Relaxed point defects in NiPtP4 (Pna21)

Each is one defect in a periodic cell, named by the atoms that it adds and removes. Nearby atoms may have rearranged, and its site needn't be the most stable one. Unless it was free, the lattice is the bulk crystal's, which may come from another functional.

One Ni vacancy (Ni15P64Pt16, charge +2), loosely relaxed in r2SCAN:
95
Lattice="-11.1965 0 0 -5.5982 11.1871 0 -5.5982 0 -11.1953" pbc="T T T"
Pt -13.997 1.393 -11.187
Pt -16.796 4.199 -11.183
Ni -19.613 6.979 -11.19
P -11.788 1.934 -10.555
P -17.494 7.625 -10.562
P -11.868 7.654 -10.599
P -14.643 9.036 -10.637
P -20.299 9.106 -10.601
P -17.393 1.971 -10.538
P -14.596 3.616 -10.538
P -8.992 3.61 -10.541
P -14.593 6.314 -9.069
P -8.991 6.317 -9.057
P -11.799 10.448 -9.071
P -14.671 0.809 -8.99
P -9.068 0.798 -9.001
P -17.465 4.773 -8.977
P -11.867 4.76 -8.996
P -17.451 10.469 -8.956
Ni -11.193 1.386 -8.412
Ni -5.605 1.396 -8.412
Ni -13.993 4.188 -8.412
Ni -8.394 4.185 -8.409
Pt -16.807 6.984 -8.373
Pt -11.208 6.985 -8.385
Pt -19.625 9.778 -8.369
Pt -14.013 9.774 -8.401
P -13.332 2.069 -7.813
P -7.737 2.064 -7.819
P -16.128 3.512 -7.807
P -10.533 3.517 -7.804
P -13.413 7.561 -7.73
P -7.816 7.561 -7.71
P -16.205 9.197 -7.73
P -10.626 9.205 -7.718
P -10.604 0.723 -6.268
P -5.007 0.731 -6.276
P -13.398 4.866 -6.268
P -7.802 4.867 -6.267
P -16.122 6.41 -6.178
P -10.536 6.413 -6.178
P -18.924 10.37 -6.17
P -13.328 10.367 -6.187
Pt -13.987 1.398 -5.602
Pt -8.39 1.397 -5.601
Pt -11.19 4.203 -5.59
Pt -5.593 4.199 -5.594
Ni -14 6.992 -5.603
Ni -8.407 6.992 -5.601
Ni -16.79 9.786 -5.598
Ni -11.21 9.791 -5.603
P -6.191 1.984 -4.957
P -17.46 7.666 -5.006
P -11.864 7.673 -4.988
P -14.667 9.115 -5.007
P -9.078 9.11 -5.015
P -11.787 1.985 -4.947
P -14.586 3.618 -4.942
P -8.991 3.615 -4.944
P -14.575 6.332 -3.469
P -8.988 6.335 -3.471
P -17.357 10.457 -3.473
P -11.76 10.478 -3.457
P -9.046 0.811 -3.393
P -3.446 0.825 -3.411
P -11.852 4.799 -3.392
P -6.271 4.787 -3.4
Ni -5.588 1.431 -2.853
Ni -11.178 1.403 -2.816
Ni -13.979 4.206 -2.813
Ni -8.387 4.2 -2.816
Pt -11.191 7.021 -2.763
Pt -5.589 6.991 -2.795
Pt -13.974 9.789 -2.771
Pt -8.369 9.801 -2.81
P -13.313 2.078 -2.221
P -7.726 2.079 -2.216
P -10.514 3.543 -2.209
P -4.922 3.531 -2.228
P -13.394 7.576 -2.118
P -7.797 7.57 -2.137
P -16.187 9.21 -2.125
P -10.528 9.307 -2.078
P -5.003 0.814 -0.794
P -10.615 0.725 -0.675
P -7.799 4.842 -0.675
P -13.403 4.86 -0.667
P -10.539 6.428 -0.571
P -4.944 6.406 -0.594
P -7.728 10.348 -0.59
P -13.352 10.366 -0.56
Pt -2.803 1.38 -0.012
Pt -5.597 4.182 -0.005
Ni -8.394 6.966 -0.015
Ni -5.61 9.781 -0.005

One Ni vacancy (Ni15P64Pt16, charge -2, atomic moments summing to 1.4 μB), loosely relaxed in r2SCAN:
95
Lattice="-11.1965 0 0 -5.5982 11.1871 0 -5.5982 0 -11.1953" pbc="T T T"
Pt -14 1.389 -11.186
Pt -8.397 1.39 -11.194
Pt -16.791 4.191 -11.187
Pt -11.198 4.183 -11.193
P -11.775 1.939 -10.551
P -17.497 7.689 -10.573
P -11.865 7.658 -10.61
P -20.253 9.117 -10.611
P -14.674 9.057 -10.624
P -17.387 1.971 -10.536
P -14.588 3.61 -10.533
P -8.993 3.605 -10.533
P -14.589 6.318 -9.074
P -8.986 6.323 -9.069
P -11.789 10.447 -9.077
P -17.416 10.456 -9.119
P -14.659 0.801 -8.988
P -9.078 0.8 -8.995
P -17.454 4.777 -8.989
P -11.858 4.773 -8.992
Ni -11.192 1.401 -8.394
Ni -5.593 1.389 -8.412
Ni -13.988 4.19 -8.409
Ni -8.391 4.195 -8.407
Pt -16.8 6.977 -8.386
Pt -11.206 6.988 -8.392
Pt -19.601 9.779 -8.374
Pt -14.004 9.778 -8.4
P -13.319 2.059 -7.81
P -7.738 2.063 -7.815
P -16.13 3.508 -7.805
P -10.533 3.517 -7.796
P -16.233 9.228 -7.754
P -13.41 7.569 -7.734
P -7.804 7.568 -7.727
P -10.616 9.204 -7.724
P -10.608 0.725 -6.275
P -5.009 0.727 -6.273
P -13.401 4.868 -6.272
P -7.806 4.865 -6.269
P -16.125 6.413 -6.181
P -10.535 6.42 -6.183
P -18.926 10.369 -6.187
P -13.333 10.368 -6.191
Pt -13.99 1.398 -5.593
Pt -8.394 1.393 -5.594
Pt -11.189 4.207 -5.582
Pt -5.592 4.199 -5.592
Ni -13.999 6.992 -5.605
Ni -8.405 6.992 -5.604
Ni -16.795 9.79 -5.607
Ni -11.209 9.791 -5.608
P -6.191 1.984 -4.953
P -17.462 7.672 -5.009
P -11.863 7.679 -4.995
P -14.674 9.113 -5.012
P -9.075 9.123 -5.005
P -11.784 1.98 -4.939
P -14.582 3.618 -4.936
P -8.986 3.613 -4.933
P -14.578 6.335 -3.464
P -8.991 6.332 -3.462
P -17.366 10.46 -3.477
P -11.763 10.456 -3.459
P -9.054 0.807 -3.387
P -3.459 0.817 -3.396
P -11.855 4.798 -3.385
P -6.262 4.791 -3.396
Ni -11.183 1.403 -2.811
Ni -5.591 1.43 -2.839
Ni -13.985 4.2 -2.808
Ni -8.391 4.195 -2.81
Pt -11.195 7.016 -2.775
Pt -5.604 6.997 -2.789
Pt -13.991 9.785 -2.784
Pt -8.386 9.793 -2.803
P -13.322 2.073 -2.209
P -7.728 2.069 -2.206
P -10.529 3.527 -2.201
P -4.934 3.523 -2.213
P -13.396 7.577 -2.111
P -7.808 7.577 -2.13
P -16.196 9.212 -2.121
P -10.566 9.273 -2.057
P -5.005 0.749 -0.759
P -10.608 0.717 -0.667
P -13.407 4.864 -0.664
P -7.806 4.853 -0.672
P -10.557 6.433 -0.557
P -4.941 6.399 -0.589
P -7.744 10.348 -0.58
P -13.287 10.365 -0.562
Ni -14.016 6.964 -0.002
Ni -8.389 6.973 -0.009
Ni -5.607 9.785 -0.009

One Ni vacancy (Ni15P64Pt16, charge -4), loosely relaxed in r2SCAN:
95
Lattice="-11.1965 0 0 -5.5982 11.1871 0 -5.5982 0 -11.1953" pbc="T T T"
Pt -14.004 1.392 -11.193
Pt -8.387 1.413 -11.193
Pt -16.787 4.197 -11.188
Pt -11.195 4.189 -11.188
P -11.757 1.935 -10.571
P -17.496 7.701 -10.55
P -11.867 7.667 -10.612
P -20.248 9.135 -10.628
P -14.696 9.069 -10.623
P -17.376 1.975 -10.537
P -14.583 3.612 -10.534
P -8.989 3.613 -10.534
P -14.587 6.32 -9.077
P -8.984 6.327 -9.075
P -17.421 10.433 -9.149
P -11.787 10.448 -9.08
P -14.652 0.8 -8.992
P -9.076 0.802 -9.003
P -17.45 4.775 -8.991
P -11.857 4.772 -8.992
Ni -11.19 1.393 -8.4
Ni -5.585 1.39 -8.413
Ni -13.986 4.192 -8.407
Ni -8.388 4.198 -8.408
Pt -16.796 6.962 -8.379
Pt -11.206 6.987 -8.394
Pt -19.604 9.778 -8.378
Pt -13.996 9.781 -8.4
P -13.316 2.054 -7.813
P -7.736 2.062 -7.818
P -16.129 3.507 -7.805
P -10.531 3.512 -7.801
P -16.232 9.224 -7.762
P -13.411 7.571 -7.737
P -7.804 7.568 -7.73
P -10.618 9.205 -7.724
P -10.608 0.718 -6.28
P -5.01 0.726 -6.272
P -13.399 4.868 -6.273
P -7.807 4.865 -6.267
P -16.124 6.415 -6.173
P -10.538 6.418 -6.182
P -18.927 10.362 -6.188
P -13.333 10.368 -6.184
Pt -13.991 1.395 -5.591
Pt -8.398 1.398 -5.596
Pt -11.19 4.199 -5.587
Pt -5.592 4.199 -5.592
Ni -13.997 6.992 -5.604
Ni -8.407 6.991 -5.605
Ni -16.797 9.788 -5.612
Ni -11.212 9.79 -5.609
P -6.19 1.981 -4.952
P -17.466 7.669 -5.008
P -11.863 7.681 -4.995
P -14.679 9.113 -5.009
P -9.08 9.125 -5.002
P -11.781 1.973 -4.94
P -14.58 3.617 -4.936
P -8.986 3.613 -4.929
P -14.579 6.335 -3.46
P -8.995 6.335 -3.46
P -17.375 10.464 -3.478
P -9.053 0.808 -3.384
P -3.468 0.812 -3.387
P -11.859 4.79 -3.388
P -6.26 4.79 -3.39
P -11.761 10.438 -3.448
Ni -11.181 1.407 -2.809
Ni -5.59 1.439 -2.832
Ni -13.989 4.194 -2.808
Ni -8.391 4.195 -2.807
Pt -11.201 7.007 -2.791
Pt -5.609 7.001 -2.79
Pt -14.003 9.788 -2.786
Pt -8.4 9.79 -2.803
P -13.325 2.073 -2.21
P -7.723 2.065 -2.201
P -10.53 3.525 -2.203
P -4.94 3.52 -2.206
P -13.396 7.582 -2.111
P -7.817 7.583 -2.126
P -16.206 9.217 -2.121
P -10.591 9.252 -2.022
P -10.602 0.72 -0.666
P -4.984 0.707 -0.748
P -13.403 4.872 -0.668
P -7.801 4.861 -0.669
P -10.562 6.448 -0.555
P -4.94 6.404 -0.587
P -13.257 10.375 -0.562
P -7.76 10.35 -0.572
Ni -14.013 6.964 -0.005
Ni -8.38 6.979 -0.005
Ni -5.61 9.79 -0.012

One Ni vacancy (Ni15P64Pt16, charge +1, atomic moments summing to 0.6 μB), loosely relaxed in r2SCAN:
95
Lattice="-11.1965 0 0 -5.5982 11.1871 0 -5.5982 0 -11.1953" pbc="T T T"
Pt -13.998 1.393 -11.186
Pt -16.795 4.192 -11.185
Ni -19.617 6.97 -11.194
P -11.785 1.93 -10.554
P -17.496 7.622 -10.567
P -11.867 7.653 -10.601
P -14.65 9.036 -10.633
P -20.286 9.103 -10.592
P -17.393 1.97 -10.537
P -14.593 3.614 -10.535
P -8.993 3.601 -10.537
P -14.591 6.315 -9.069
P -8.992 6.314 -9.061
P -11.798 10.445 -9.071
P -14.671 0.808 -8.986
P -9.073 0.797 -8.998
P -17.462 4.773 -8.983
P -11.866 4.762 -8.997
P -17.449 10.477 -9.005
Ni -11.195 1.391 -8.404
Ni -5.604 1.393 -8.413
Ni -13.992 4.188 -8.412
Ni -8.395 4.186 -8.408
Pt -16.808 6.983 -8.376
Pt -11.207 6.985 -8.387
Pt -19.623 9.776 -8.368
Pt -14.017 9.773 -8.399
P -13.328 2.067 -7.81
P -7.738 2.064 -7.817
P -16.129 3.512 -7.805
P -10.536 3.514 -7.801
P -13.412 7.562 -7.728
P -7.814 7.563 -7.717
P -16.219 9.21 -7.741
P -10.628 9.204 -7.716
P -10.606 0.728 -6.271
P -5.006 0.731 -6.277
P -13.399 4.867 -6.269
P -7.804 4.867 -6.27
P -16.122 6.412 -6.18
P -10.535 6.418 -6.179
P -18.927 10.371 -6.178
P -13.329 10.368 -6.188
Pt -13.985 1.399 -5.597
Pt -8.391 1.397 -5.6
Pt -11.188 4.208 -5.587
Pt -5.593 4.2 -5.596
Ni -13.998 6.993 -5.601
Ni -8.405 6.994 -5.601
Ni -16.791 9.789 -5.604
Ni -11.208 9.792 -5.602
P -6.191 1.986 -4.96
P -17.459 7.669 -5.007
P -11.861 7.677 -4.985
P -14.666 9.116 -5.005
P -9.077 9.116 -5.009
P -11.785 1.987 -4.944
P -14.584 3.618 -4.94
P -8.988 3.616 -4.94
P -14.573 6.334 -3.467
P -8.988 6.335 -3.468
P -17.354 10.456 -3.478
P -11.758 10.478 -3.461
P -9.049 0.811 -3.394
P -3.446 0.825 -3.408
P -11.851 4.799 -3.39
P -6.269 4.79 -3.405
Ni -5.59 1.434 -2.856
Ni -11.178 1.401 -2.816
Ni -13.979 4.206 -2.811
Ni -8.389 4.201 -2.815
Pt -11.192 7.02 -2.758
Pt -5.591 6.991 -2.793
Pt -13.973 9.791 -2.77
Pt -8.366 9.8 -2.809
P -13.313 2.077 -2.217
P -7.73 2.079 -2.217
P -10.52 3.539 -2.204
P -4.924 3.531 -2.229
P -13.393 7.577 -2.113
P -7.799 7.571 -2.134
P -16.186 9.208 -2.125
P -10.528 9.314 -2.069
P -5.003 0.808 -0.797
P -10.615 0.719 -0.674
P -7.802 4.845 -0.677
P -13.407 4.857 -0.665
P -10.539 6.418 -0.567
P -4.943 6.403 -0.593
P -7.728 10.345 -0.588
P -13.343 10.367 -0.55
Pt -2.806 1.377 -0.009
Pt -5.598 4.18 -0.007
Ni -8.393 6.967 -0.012
Ni -5.608 9.78 -0.007

One Ni vacancy (Ni15P64Pt16, charge -1, atomic moments summing to 2 μB), loosely relaxed in r2SCAN:
95
Lattice="-11.1965 0 0 -5.5982 11.1871 0 -5.5982 0 -11.1953" pbc="T T T"
Pt -14.004 1.396 -11.19
Pt -16.79 4.197 -11.186
P -11.776 1.932 -10.567
P -11.862 7.662 -10.605
P -20.267 9.127 -10.609
P -14.667 9.051 -10.625
P -17.389 1.973 -10.537
P -14.588 3.615 -10.535
P -8.989 3.609 -10.539
P -17.483 7.641 -10.547
P -14.585 6.318 -9.07
P -8.988 6.322 -9.067
P -17.445 10.444 -9.055
P -11.792 10.447 -9.075
P -14.664 0.806 -8.99
P -9.074 0.797 -9.005
P -17.456 4.772 -8.985
P -11.859 4.765 -8.998
Ni -11.194 1.383 -8.41
Ni -5.598 1.393 -8.413
Ni -13.988 4.19 -8.41
Ni -8.392 4.191 -8.411
Pt -16.8 6.971 -8.368
Pt -11.205 6.985 -8.388
Pt -19.62 9.781 -8.367
Pt -14.005 9.777 -8.398
P -13.324 2.063 -7.814
P -7.739 2.062 -7.819
P -16.128 3.508 -7.804
P -10.533 3.51 -7.806
P -13.408 7.568 -7.731
P -7.811 7.565 -7.721
P -16.22 9.208 -7.745
P -10.625 9.203 -7.72
P -10.608 0.722 -6.275
P -5.01 0.728 -6.274
P -13.402 4.867 -6.27
P -7.808 4.866 -6.269
P -16.122 6.412 -6.171
P -10.536 6.414 -6.179
P -18.927 10.369 -6.179
P -13.331 10.37 -6.187
Pt -13.991 1.4 -5.598
Pt -8.396 1.399 -5.601
Pt -11.192 4.198 -5.592
Pt -5.595 4.197 -5.594
Ni -13.998 6.994 -5.602
Ni -8.406 6.993 -5.602
Ni -16.794 9.788 -5.606
Ni -11.211 9.789 -5.607
P -6.193 1.982 -4.955
P -17.463 7.668 -5.004
P -11.861 7.677 -4.99
P -14.67 9.116 -5.007
P -9.077 9.119 -5.004
P -11.785 1.978 -4.942
P -14.585 3.618 -4.937
P -8.99 3.615 -4.935
P -14.575 6.335 -3.462
P -8.992 6.338 -3.464
P -17.365 10.46 -3.477
P -11.763 10.461 -3.457
P -9.054 0.813 -3.393
P -3.458 0.82 -3.4
P -11.854 4.796 -3.392
P -6.265 4.791 -3.398
Ni -11.181 1.405 -2.813
Ni -5.592 1.434 -2.845
Ni -13.983 4.201 -2.81
Ni -8.39 4.199 -2.812
Pt -11.198 7.012 -2.772
Pt -5.597 6.997 -2.789
Pt -13.992 9.794 -2.779
Pt -8.382 9.799 -2.803
P -13.32 2.076 -2.214
P -7.728 2.074 -2.21
P -10.526 3.533 -2.204
P -4.932 3.525 -2.219
P -13.394 7.585 -2.115
P -7.805 7.578 -2.131
P -16.196 9.215 -2.123
P -10.56 9.28 -2.063
P -5.002 0.747 -0.776
P -10.611 0.724 -0.67
P -13.401 4.866 -0.668
P -7.798 4.851 -0.674
P -10.537 6.435 -0.565
P -4.935 6.404 -0.588
P -7.744 10.347 -0.578
P -13.312 10.384 -0.563
Pt -2.799 1.394 -0.007
Pt -5.593 4.184 -0.001
Ni -14.006 6.977 0
Ni -8.379 6.972 -0.009
Ni -5.607 9.786 -0.009

One Ni vacancy (Ni15P64Pt16, charge -3, atomic moments summing to 0.7 μB), relaxed in r2SCAN:
95
Lattice="-11.1965 0 0 -5.5982 11.1871 0 -5.5982 0 -11.1953" pbc="T T T"
Pt -16.791 4.195 -11.185
Pt -11.192 4.174 -11.193
Ni -19.614 6.963 -11.194
P -11.766 1.917 -10.571
P -11.862 7.66 -10.608
P -20.25 9.13 -10.625
P -14.67 9.051 -10.628
P -17.385 1.972 -10.539
P -14.585 3.61 -10.533
P -8.989 3.602 -10.535
P -17.498 7.701 -10.538
P -17.413 10.414 -9.154
P -14.585 6.316 -9.072
P -8.984 6.323 -9.07
P -11.785 10.443 -9.077
P -14.656 0.798 -8.995
P -9.077 0.793 -9.005
P -17.451 4.772 -8.988
P -11.856 4.767 -8.993
Ni -11.19 1.387 -8.408
Ni -5.59 1.387 -8.415
Ni -13.985 4.189 -8.407
Ni -8.389 4.193 -8.408
Pt -16.797 6.957 -8.371
Pt -11.204 6.985 -8.389
Pt -19.601 9.777 -8.381
Pt -13.995 9.774 -8.4
P -13.316 2.053 -7.819
P -7.738 2.058 -7.823
P -16.128 3.505 -7.806
P -10.532 3.509 -7.8
P -16.228 9.215 -7.758
P -13.408 7.566 -7.731
P -7.803 7.566 -7.726
P -10.614 9.201 -7.721
P -10.61 0.717 -6.286
P -5.01 0.728 -6.276
P -13.4 4.871 -6.272
P -7.808 4.867 -6.267
P -16.122 6.414 -6.168
P -10.538 6.423 -6.174
P -18.927 10.366 -6.19
P -13.335 10.367 -6.187
Pt -13.992 1.4 -5.599
Pt -8.401 1.401 -5.604
Pt -11.192 4.204 -5.586
Pt -5.595 4.198 -5.594
Ni -13.996 6.994 -5.598
Ni -8.408 6.994 -5.601
Ni -16.799 9.788 -5.613
Ni -11.209 9.792 -5.605
P -6.194 1.983 -4.96
P -17.466 7.669 -5.004
P -11.861 7.686 -4.981
P -14.68 9.112 -5.011
P -9.079 9.127 -5
P -11.783 1.976 -4.946
P -14.581 3.621 -4.936
P -8.988 3.616 -4.931
P -14.576 6.341 -3.457
P -8.996 6.341 -3.453
P -17.373 10.462 -3.482
P -11.772 10.461 -3.454
P -9.058 0.812 -3.393
P -3.464 0.821 -3.398
P -11.855 4.805 -3.385
P -6.261 4.792 -3.394
Ni -11.185 1.406 -2.814
Ni -5.596 1.441 -2.846
Ni -13.986 4.202 -2.806
Ni -8.392 4.198 -2.808
Pt -11.201 7.023 -2.757
Pt -5.608 6.999 -2.786
Pt -14.01 9.795 -2.787
Pt -8.391 9.802 -2.797
P -13.323 2.076 -2.213
P -7.731 2.07 -2.208
P -10.531 3.533 -2.201
P -4.937 3.522 -2.213
P -13.4 7.59 -2.102
P -7.812 7.584 -2.124
P -16.205 9.215 -2.124
P -10.572 9.316 -2.01
P -4.99 0.714 -0.786
P -10.608 0.718 -0.669
P -13.404 4.869 -0.663
P -7.799 4.855 -0.67
P -4.94 6.398 -0.585
P -7.739 10.341 -0.571
P -13.279 10.376 -0.568
P -10.56 6.449 -0.539
Pt -8.415 1.39 0
Pt -2.794 1.392 -0.004
Ni -8.374 6.971 -0.004
Ni -5.604 9.785 -0.011

One Pt vacancy (Ni16P64Pt15, charge +2), loosely relaxed in r2SCAN:
95
Lattice="-11.1965 0 0 -5.5982 11.1871 0 -5.5982 0 -11.1953" pbc="T T T"
Pt -8.362 1.429 -11.169
Pt -11.188 4.198 -11.191
Ni -19.61 7.01 -11.182
Ni -11.2 9.796 -11.193
P -14.674 3.592 -10.593
P -17.465 7.643 -10.625
P -11.864 7.661 -10.604
P -20.279 9.131 -10.597
P -14.674 9.107 -10.611
P -11.776 1.977 -10.524
P -8.966 3.647 -10.529
P -17.342 1.95 -10.443
P -17.576 4.714 -9.058
P -14.604 6.315 -9.091
P -9.01 6.323 -9.054
P -17.394 10.435 -9.064
P -11.804 10.446 -9.061
P -14.658 0.806 -8.985
P -9.065 0.811 -8.977
P -11.901 4.77 -8.993
Ni -11.199 1.393 -8.399
Ni -5.593 1.379 -8.38
Ni -14.035 4.186 -8.444
Ni -8.434 4.181 -8.372
Pt -16.817 6.97 -8.431
Pt -11.221 6.991 -8.388
Pt -19.603 9.785 -8.382
Pt -14.012 9.774 -8.389
P -13.347 2.074 -7.806
P -7.743 2.062 -7.785
P -16.181 3.52 -7.848
P -10.563 3.513 -7.81
P -13.421 7.558 -7.734
P -7.812 7.564 -7.731
P -16.212 9.191 -7.724
P -10.607 9.208 -7.721
P -10.605 0.723 -6.258
P -5.004 0.725 -6.256
P -13.407 4.869 -6.261
P -7.806 4.87 -6.259
P -16.139 6.41 -6.216
P -10.543 6.408 -6.188
P -18.929 10.368 -6.177
P -13.332 10.364 -6.184
Pt -13.993 1.395 -5.579
Pt -8.393 1.39 -5.579
Pt -11.199 4.19 -5.593
Pt -5.599 4.202 -5.599
Ni -14.011 6.987 -5.609
Ni -8.408 6.992 -5.612
Ni -16.801 9.781 -5.604
Ni -11.207 9.784 -5.602
P -17.466 7.659 -5.016
P -11.877 7.663 -5.01
P -14.673 9.109 -5.004
P -9.076 9.113 -5.002
P -11.788 1.974 -4.928
P -6.185 1.977 -4.932
P -14.595 3.62 -4.949
P -8.998 3.605 -4.946
P -14.573 6.324 -3.467
P -8.975 6.329 -3.492
P -17.372 10.45 -3.473
P -11.779 10.454 -3.463
P -9.045 0.811 -3.381
P -3.445 0.821 -3.372
P -11.838 4.766 -3.352
P -6.24 4.781 -3.393
Ni -11.172 1.403 -2.801
Ni -5.568 1.402 -2.804
Ni -13.949 4.203 -2.782
Ni -8.354 4.198 -2.838
Pt -11.195 6.984 -2.801
Pt -5.595 6.994 -2.8
Pt -13.988 9.784 -2.783
Pt -8.394 9.794 -2.786
P -10.42 3.496 -2.306
P -13.303 2.086 -2.189
P -7.701 2.071 -2.21
P -4.888 3.532 -2.206
P -13.399 7.569 -2.124
P -7.807 7.565 -2.141
P -16.195 9.222 -2.119
P -10.594 9.209 -2.128
P -4.989 0.736 -0.659
P -10.598 0.762 -0.662
P -7.813 4.86 -0.652
P -13.307 4.964 -0.553
P -10.559 6.366 -0.615
P -4.936 6.413 -0.597
P -13.318 10.365 -0.581
P -7.728 10.375 -0.576
Pt -8.389 1.395 -0.002
Ni -8.412 6.981 -0.021
Ni -11.199 9.782 -0.011

One Pt vacancy (Ni16P64Pt15, charge -2), relaxed in r2SCAN:
95
Lattice="-11.1965 0 0 -5.5982 11.1871 0 -5.5982 0 -11.1953" pbc="T T T"
Pt -8.348 1.465 -11.181
Pt -11.209 4.197 -11.186
Ni -11.202 9.822 -11.191
P -14.75 3.545 -10.614
P -8.964 3.685 -10.571
P -17.453 7.623 -10.641
P -11.874 7.674 -10.603
P -20.274 9.127 -10.602
P -14.665 9.113 -10.618
P -11.775 1.982 -10.529
P -17.294 2.109 -10.424
P -17.554 4.672 -9.065
P -14.597 6.3 -9.102
P -9.002 6.321 -9.071
P -17.38 10.433 -9.078
P -11.788 10.465 -9.061
P -14.646 0.808 -8.99
P -9.052 0.823 -8.994
P -11.898 4.774 -8.998
Ni -11.19 1.392 -8.406
Ni -5.58 1.381 -8.376
Ni -14.015 4.183 -8.434
Ni -8.431 4.185 -8.385
Pt -16.812 6.957 -8.426
Pt -11.212 6.989 -8.39
Pt -19.594 9.785 -8.388
Pt -14.004 9.778 -8.395
P -13.333 2.078 -7.81
P -7.733 2.064 -7.792
P -16.158 3.51 -7.827
P -10.56 3.522 -7.797
P -13.423 7.553 -7.739
P -7.809 7.556 -7.741
P -16.209 9.184 -7.734
P -10.607 9.204 -7.724
P -10.607 0.719 -6.264
P -13.401 4.862 -6.265
P -7.809 4.857 -6.274
P -5.002 0.717 -6.247
P -16.137 6.398 -6.212
P -10.541 6.399 -6.179
P -18.927 10.365 -6.182
P -13.336 10.36 -6.183
Pt -13.99 1.393 -5.586
Pt -8.392 1.39 -5.584
Pt -11.197 4.185 -5.575
Pt -5.598 4.194 -5.598
Ni -14.009 6.988 -5.608
Ni -8.411 6.983 -5.61
Ni -16.804 9.773 -5.612
Ni -11.203 9.778 -5.6
P -17.463 7.655 -5.015
P -11.875 7.655 -5
P -14.675 9.107 -4.998
P -9.073 9.107 -5
P -11.785 1.971 -4.925
P -6.185 1.974 -4.927
P -14.589 3.619 -4.942
P -8.992 3.608 -4.93
P -14.579 6.322 -3.463
P -8.986 6.315 -3.467
P -17.381 10.458 -3.472
P -11.775 10.451 -3.46
P -9.056 0.818 -3.38
P -3.444 0.822 -3.375
P -6.245 4.785 -3.4
P -11.82 4.742 -3.323
Ni -11.179 1.402 -2.822
Ni -5.572 1.4 -2.803
Ni -13.989 4.205 -2.802
Ni -8.366 4.195 -2.839
Pt -11.198 6.979 -2.776
Pt -5.599 6.995 -2.789
Pt -13.994 9.786 -2.785
Pt -8.399 9.79 -2.782
P -13.297 2.104 -2.206
P -7.706 2.071 -2.213
P -4.918 3.531 -2.205
P -10.428 3.484 -2.147
P -13.401 7.569 -2.124
P -7.814 7.565 -2.123
P -16.205 9.225 -2.115
P -10.602 9.194 -2.119
P -4.974 0.737 -0.655
P -7.866 4.841 -0.66
P -13.348 4.973 -0.673
P -10.609 0.807 -0.647
P -10.56 6.281 -0.593
P -4.946 6.416 -0.585
P -13.313 10.361 -0.585
P -7.72 10.407 -0.578
Pt -8.367 1.39 -0.007
Ni -14.037 7.012 -0.004
Ni -8.409 6.998 -0.012
Ni -11.188 9.786 -0.008

One Pt vacancy (Ni16P64Pt15, charge -4), relaxed in r2SCAN:
95
Lattice="-11.1965 0 0 -5.5982 11.1871 0 -5.5982 0 -11.1953" pbc="T T T"
Pt -13.989 1.408 -11.19
Pt -8.388 1.4 -11.184
Pt -11.188 4.191 -11.185
P -14.76 3.597 -10.592
P -8.942 3.648 -10.553
P -17.437 7.62 -10.64
P -11.862 7.668 -10.608
P -20.275 9.12 -10.604
P -14.671 9.098 -10.609
P -11.794 1.985 -10.532
P -17.379 2.086 -10.484
P -17.506 4.745 -9.143
P -14.592 6.302 -9.092
P -8.985 6.308 -9.072
P -17.382 10.445 -9.077
P -11.783 10.466 -9.076
P -14.666 0.819 -8.993
P -9.058 0.82 -8.988
P -11.875 4.771 -8.992
Ni -11.202 1.391 -8.405
Ni -5.593 1.375 -8.401
Ni -13.996 4.196 -8.422
Ni -8.403 4.19 -8.388
Pt -16.796 6.97 -8.406
Pt -11.197 6.984 -8.39
Pt -19.597 9.786 -8.39
Pt -14.001 9.787 -8.391
P -16.158 3.542 -7.86
P -13.341 2.082 -7.816
P -7.723 2.078 -7.81
P -10.55 3.513 -7.793
P -13.412 7.557 -7.74
P -7.8 7.555 -7.744
P -16.205 9.197 -7.73
P -10.61 9.205 -7.73
P -10.611 0.727 -6.262
P -5.004 0.723 -6.258
P -13.395 4.863 -6.262
P -7.804 4.853 -6.284
P -16.132 6.398 -6.206
P -10.536 6.4 -6.181
P -18.928 10.37 -6.187
P -13.333 10.366 -6.183
Pt -13.991 1.395 -5.587
Pt -8.391 1.398 -5.588
Pt -11.191 4.186 -5.567
Pt -5.595 4.196 -5.604
Ni -14.006 6.989 -5.604
Ni -8.408 6.983 -5.61
Ni -16.803 9.783 -5.607
Ni -11.203 9.783 -5.601
P -17.459 7.655 -5.014
P -11.874 7.659 -5.011
P -14.673 9.108 -5
P -9.071 9.108 -5.007
P -11.787 1.977 -4.918
P -6.185 1.979 -4.936
P -14.585 3.618 -4.938
P -8.985 3.614 -4.924
P -14.571 6.316 -3.456
P -8.986 6.313 -3.464
P -17.384 10.457 -3.468
P -11.779 10.459 -3.465
P -9.066 0.825 -3.377
P -3.454 0.818 -3.377
P -6.242 4.781 -3.397
P -11.818 4.746 -3.318
Ni -11.191 1.401 -2.806
Ni -5.59 1.402 -2.805
Ni -13.984 4.195 -2.791
Ni -8.37 4.196 -2.828
Pt -11.199 6.995 -2.786
Pt -5.593 6.993 -2.789
Pt -13.998 9.789 -2.787
Pt -8.401 9.78 -2.786
P -13.314 2.085 -2.192
P -7.726 2.082 -2.203
P -4.914 3.525 -2.2
P -10.452 3.5 -2.092
P -13.399 7.571 -2.121
P -7.812 7.556 -2.12
P -16.207 9.218 -2.117
P -10.608 9.199 -2.12
P -5.012 0.728 -0.662
P -10.64 0.779 -0.63
P -7.843 4.839 -0.646
P -13.294 4.94 -0.641
P -10.547 6.28 -0.613
P -4.931 6.403 -0.584
P -13.328 10.372 -0.581
P -7.732 10.377 -0.58
Ni -14.022 6.998 -0.003
Ni -8.401 6.997 -0.008
Ni -11.202 9.781 -0.009
Ni -5.605 9.799 -0.004
